Relaxed surfaces of FeZrScAl3 (R3m)

Miller indices refer to the conventional cell with roughly a = 5.3 Å, c = 12.4 Å. A slab's termination, or an adsorbate's site, needn't be the most stable one. Unless it was free, the lattice is the bulk crystal's, which may come from another functional.

A (10-11) slab (9 Al, 3 Fe, 3 Sc and 3 Zr atoms, net moment 2.9 μB), relaxed in r2SCAN with the first 6 atoms held:
18
Lattice="5.1997 0 0 -2.4991 4.5598 0 0 0 26.3207" pbc="T T F"
Al 0.101 1.484 11.814
Fe 2.697 1.482 11.813
Al 1.447 3.758 11.814
Zr -1.111 3.737 13.423
Al 1.447 2.222 13.965
Sc 4.024 0.697 14.508
Al -1.199 2.258 7.473
Al 0.144 4.526 7.473
Fe -2.426 4.516 7.765
Zr 1.414 2.242 8.949
Al 3.913 0.762 9.674
Sc -1.183 3.78 10.196
Al 1.453 0.663 16.142
Fe 0.204 2.959 16.126
Al 2.817 2.967 16.142
Zr 4.054 0.679 17.638
Al -1.07 3.713 18.406
Sc 1.478 2.204 18.679

A (02-21) slab (30 Al, 10 Fe, 10 Sc and 10 Zr atoms, net moment 10 μB), relaxed in r2SCAN with the first 18 atoms held:
60
Lattice="8.9479 0 0 3.1387 10.1237 0 0 0 26.2885" pbc="T T F"
Sc 4.506 4.151 11.168
Sc 6.075 9.213 11.168
Fe 8.952 2.773 12.015
Fe 10.521 7.835 12.015
Zr 4.429 1.401 12.858
Zr 5.999 6.463 12.858
Al 1.456 0.939 13.142
Al 2.239 3.464 13.142
Al 6.713 3.467 13.148
Al 3.026 6.001 13.142
Al 3.809 8.525 13.142
Al 8.282 8.529 13.148
Sc 7.41 0.477 13.426
Sc 8.98 5.539 13.426
Fe 4.478 4.16 14.273
Fe 6.048 9.222 14.273
Zr 8.903 2.788 15.116
Zr 10.473 7.85 15.116
Fe 8.872 0.043 8.006
Al 6.577 0.743 8.507
Zr 5.963 3.776 8.503
Al 8.302 5.745 8.545
Zr 7.527 8.702 8.505
Al 2.267 0.684 8.582
Al 4.605 8.278 8.586
Al 3.054 3.246 8.671
Al 3.793 5.726 8.671
Sc 8.958 2.726 8.948
Sc 10.549 7.872 8.96
Fe 6.041 6.46 9.747
Fe 4.444 1.375 9.763
Zr 8.866 0.026 10.608
Zr 10.457 5.077 10.611
Al 2.212 2.084 10.873
Al 6.691 2.084 10.855
Al 7.508 4.618 10.857
Al 8.287 7.128 10.86
Al 3.788 7.151 10.878
Al 9.049 9.684 10.859
Al 5.953 2.315 15.418
Al 2.252 4.856 15.41
Al 6.716 4.861 15.423
Al 7.497 7.378 15.426
Al 3.824 9.905 15.41
Al 8.306 9.907 15.42
Sc 2.961 1.855 15.638
Sc 4.53 6.918 15.686
Fe 7.416 0.491 16.498
Fe 8.97 5.524 16.502
Zr 4.42 4.098 17.266
Zr 6.034 9.302 17.274
Al 2.256 6.25 17.631
Al 3.017 8.759 17.629
Al 0.652 1.176 17.691
Al 1.452 3.721 17.692
Al 5.277 1.134 17.779
Al 6.693 6.251 17.751
Sc 7.439 3.295 17.86
Sc 9.014 8.245 17.853
Fe 3 1.832 18.316

A (11-23) slab (15 Al, 5 Fe, 5 Sc and 5 Zr atoms, net moment 6.5 μB), relaxed in r2SCAN with the first 11 atoms held:
30
Lattice="5.1997 0 0 -2.4991 8.7728 0 0 0 25.3575" pbc="T T F"
Al 1.447 3.558 10.86
Fe 0.198 7.943 10.863
Al 2.801 7.944 10.865
Zr -1.111 5.144 11.132
Al 1.447 1.151 11.983
Sc 1.524 5.933 12.824
Fe 0.198 3.14 13.105
Al 2.801 3.141 13.107
Al -1.052 7.529 13.101
Zr 4.089 0.342 13.374
Al -1.052 5.122 14.225
Al 3.892 2.056 7.689
Sc -1.122 6.755 8.451
Al 0.169 3.948 8.555
Al 1.467 8.437 8.588
Fe 2.81 3.959 8.826
Zr 1.438 1.232 8.944
Al 1.468 5.967 9.713
Sc 4.059 1.97 10.664
Sc 1.505 1.124 15.089
Al 4.171 2.723 15.329
Al 0.338 7.086 15.357
Fe 2.944 7.145 15.419
Zr 1.557 4.292 15.621
Al 4.096 0.293 16.537
Fe 2.741 2.335 17.348
Sc -1.064 5.103 17.267
Al 0.247 2.372 17.645
Al 1.578 6.602 17.656
Zr -1.047 8.245 17.672

A (01-12) slab (9 Al, 3 Fe, 3 Sc and 3 Zr atoms, net moment 5.8 μB), relaxed in r2SCAN with the first 6 atoms held:
18
Lattice="5.1997 0 0 0 5.2995 0 0 0 25.2082" pbc="T T F"
Sc 1.524 2.65 11.211
Al 4.148 1.322 12.137
Al 4.148 3.978 12.137
Zr 1.59 0 13.055
Al 0.302 2.65 13.997
Fe 2.898 2.65 13.995
Sc 4.095 0 7.679
Al 1.453 1.349 8.395
Al 1.453 3.951 8.395
Zr 4.136 2.65 9.376
Fe 0.191 0 10.281
Al 2.803 0 10.267
Sc 4.201 0 14.911
Al 1.643 1.332 15.828
Al 1.643 3.967 15.828
Zr 4.236 2.65 16.72
Fe 0.235 0 17.475
Al 2.985 0 17.72

A (21-31) slab (18 Al, 6 Fe, 6 Sc and 6 Zr atoms, net moment 7.1 μB), relaxed in r2SCAN with the first 14 atoms held:
36
Lattice="5.1997 0 0 2.2976 11.4436 0 0 0 25.0907" pbc="T T F"
Zr 3.811 1.471 10.717
Al 6.251 8.104 10.937
Sc 1.176 3.287 11.149
Al 1.253 0.272 11.79
Al 2.399 5.998 11.794
Fe 5.002 5.995 11.794
Zr 3.61 8.691 12.435
Al 3.752 3.881 12.656
Sc 6.174 10.507 12.867
Fe 2.503 1.772 13.512
Al 5.099 1.774 13.513
Al 6.251 7.492 13.508
Zr 1.111 4.468 14.154
Al 3.551 11.101 14.374
Al 3.606 5.105 7.615
Sc 3.855 0.213 7.927
Al 5.11 3.015 8.283
Al 6.367 8.624 8.352
Fe 2.501 2.957 8.601
Zr 6.298 5.673 9.022
Al 1.227 0.895 9.178
Sc 3.691 7.512 9.428
Al 3.806 4.506 10.112
Al 4.88 10.185 10.081
Fe 2.271 10.256 10.057
Sc 3.708 6.315 14.559
Fe 2.36 8.969 15.212
Al 4.933 9.059 15.195
Al 3.72 3.208 15.316
Zr 3.835 0.196 15.791
Al 6.299 6.962 16.136
Sc 1.18 2.087 16.228
Fe 5.002 4.94 16.595
Al 2.409 4.868 16.966
Al 3.522 10.59 16.964
Zr 3.637 7.609 17.278
